Relaxed surfaces of Cu2Mo4O13 (P-1)

Miller indices refer to the conventional cell with roughly a = 9.0 Å, b = 4.0 Å, c = 8.3 Å, alpha = 90.0°, beta = 77.0°, gamma = 75.5°. A slab's termination, or an adsorbate's site, needn't be the most stable one. Unless it was free, the lattice is the bulk crystal's, which may come from another functional.

A (010) slab (6 Cu, 12 Mo and 39 O atoms), relaxed in r2SCAN:
57
Lattice="8.2318 0 0 1.7946 8.5968 0 0 0 26.9759" pbc="T T F"
O 2.283 6.548 7.17
O 7.097 6.82 7.166
O 6.121 4.831 8.706
Mo 7.128 6.276 8.743
O 8.714 5.158 8.765
Mo 2.135 6.042 8.759
O 3.264 4.695 8.881
O 8.806 7.53 9.332
Cu 6.25 3.22 9.465
O 5.827 7.558 9.478
Cu 3.682 3.179 9.718
O 3.05 7.53 9.656
O 6.812 1.624 10.043
O 1.274 1.246 10.081
Mo 2.832 0.04 10.347
Mo 7.913 0.276 10.283
O 3.781 1.531 10.391
O 2.007 5.515 11.127
O 7.118 5.793 11.129
O 9.62 8.458 11.944
O 4.555 8.152 11.986
O 6.084 3.73 12.584
O 3.163 3.635 12.734
Mo 7.044 5.21 12.738
O 8.625 4.042 12.774
Mo 2.01 4.975 12.75
Cu 6.182 2.131 13.412
O 8.656 6.374 13.402
O 5.789 6.41 13.488
Cu 3.601 2.091 13.564
O 2.921 6.445 13.574
O 1.157 0.181 14.202
O 6.619 0.588 14.242
Mo 4.533 7.609 14.238
Mo 9.567 7.844 14.226
O 3.698 0.493 14.392
O 1.957 4.361 15.032
O 7.022 4.667 14.99
O 4.459 7.026 15.847
O 9.57 7.304 15.849
O 6.001 2.691 16.585
Mo 6.95 4.182 16.629
Mo 1.869 3.946 16.693
O 2.97 2.598 16.933
O 8.509 2.976 16.895
Cu 6.101 1.043 17.258
O 8.527 5.289 17.32
Cu 3.533 1.002 17.511
O 5.75 5.261 17.498
O 2.771 5.289 17.644
O 8.313 8.124 18.095
Mo 4.449 6.543 18.233
Mo 9.442 6.777 18.217
O 2.863 7.661 18.211
O 5.456 7.988 18.27
O 4.48 5.999 19.809
O 9.294 6.271 19.806

A (001) slab (8 Cu, 16 Mo and 52 O atoms), relaxed in r2SCAN:
76
Lattice="7.999 0 0 2.3781 8.454 0 0 0 30.6816" pbc="T T F"
O 2.49 7.495 7.452
O 7.773 1.673 8.066
O 4.15 2.104 8.098
O 8.004 8.266 8.436
O 4.869 8.44 8.397
Cu 5.43 3.277 8.481
Mo 7.453 0.017 8.643
Cu 8.794 3.048 8.663
Mo 3.958 0.586 8.983
O 6.567 4.52 9.082
O 2.004 4.237 9.275
O 2.078 7.066 10.086
O 6.348 7.17 10.29
O 4.247 5.357 10.424
O 7.813 0.941 10.505
Mo 2.525 5.255 10.614
Mo 6.583 5.354 10.642
O 3.834 1.177 10.701
O 8.275 5.347 10.937
O 4.213 8.102 11.817
Mo 9.925 8.28 11.924
O 2.421 4.059 12.034
O 6.093 4.191 12.003
Mo 5.905 8.196 12.076
O 8.19 8.295 12.058
O 2.274 6.433 12.456
O 6.273 6.542 12.778
O 8.031 0.792 13.319
O 3.624 0.865 13.441
O 8.23 4.762 13.705
Mo 6.517 4.771 13.847
Mo 2.555 4.9 13.809
O 4.264 5.069 13.92
Cu 1.236 1.926 14.024
Cu 4.86 1.964 14.145
O 6.163 3.149 14.43
O 2.327 3.286 14.496
O 2.027 6.017 15.232
O 6.352 5.755 15.45
O 3.674 0.032 16.185
O 7.837 0.169 16.251
Cu 1.14 1.354 16.536
Cu 4.765 1.391 16.658
O 4.115 6.703 16.761
Mo 9.861 7.001 16.834
Mo 5.824 6.871 16.872
O 8.148 7.01 16.977
O 2.376 2.453 17.241
O 5.969 2.525 17.363
O 2.106 5.229 17.904
O 6.105 5.339 18.226
O 8.188 3.476 18.623
Mo 2.474 3.576 18.605
O 5.958 7.713 18.647
O 2.286 7.581 18.679
Mo 6.453 3.492 18.758
O 4.166 3.67 18.865
O 8.103 6.425 19.745
O 2.167 2.141 19.981
Mo 9.795 6.418 20.04
Mo 5.854 6.517 20.068
O 6.187 2.377 20.177
O 4.132 6.414 20.258
O 2.031 4.601 20.392
O 6.301 4.705 20.596
O 6.375 7.534 21.406
O 9.811 7.252 21.6
Mo 2.043 2.732 21.699
Cu 5.206 0.269 22.018
Mo 6.547 3.301 22.039
Cu 0.571 0.041 22.201
O 8.374 3.505 22.245
O 3.51 3.331 22.285
O 1.851 1.214 22.584
O 6.227 1.644 22.615
O 5.889 4.277 23.23
